Relaxed surfaces of Sc4GeSe3 (I4/mmm)

Miller indices refer to the conventional cell with roughly a = 5.5 Å, c = 11.0 Å. A slab's termination, or an adsorbate's site, needn't be the most stable one. Unless it was free, the lattice is the bulk crystal's, which may come from another functional.

A (001) slab (3 Ge, 12 Sc and 9 Se atoms), relaxed in r2SCAN with the first 8 atoms held:
24
Lattice="5.4633 0 0 0 5.4633 0 0 0 28.7706" pbc="T T F"
Se 0 0 12.954
Sc 2.732 0 12.954
Sc 0 2.732 12.954
Ge 2.732 2.732 12.954
Sc 2.732 2.732 15.597
Se 2.732 0 15.707
Se 0 2.732 15.707
Sc 0 0 15.816
Ge 0 0 7.335
Se 2.732 2.732 7.418
Sc 2.732 0 7.592
Sc 0 2.732 7.592
Sc 0 0 10.078
Se 2.732 0 10.238
Se 0 2.732 10.238
Sc 2.732 2.732 10.261
Ge 0 0 18.435
Se 2.732 2.732 18.353
Sc 2.732 0 18.542
Sc 0 2.732 18.542
Sc 0 0 20.995
Sc 2.732 2.732 20.964
Se 2.732 0 21.401
Se 0 2.732 21.401
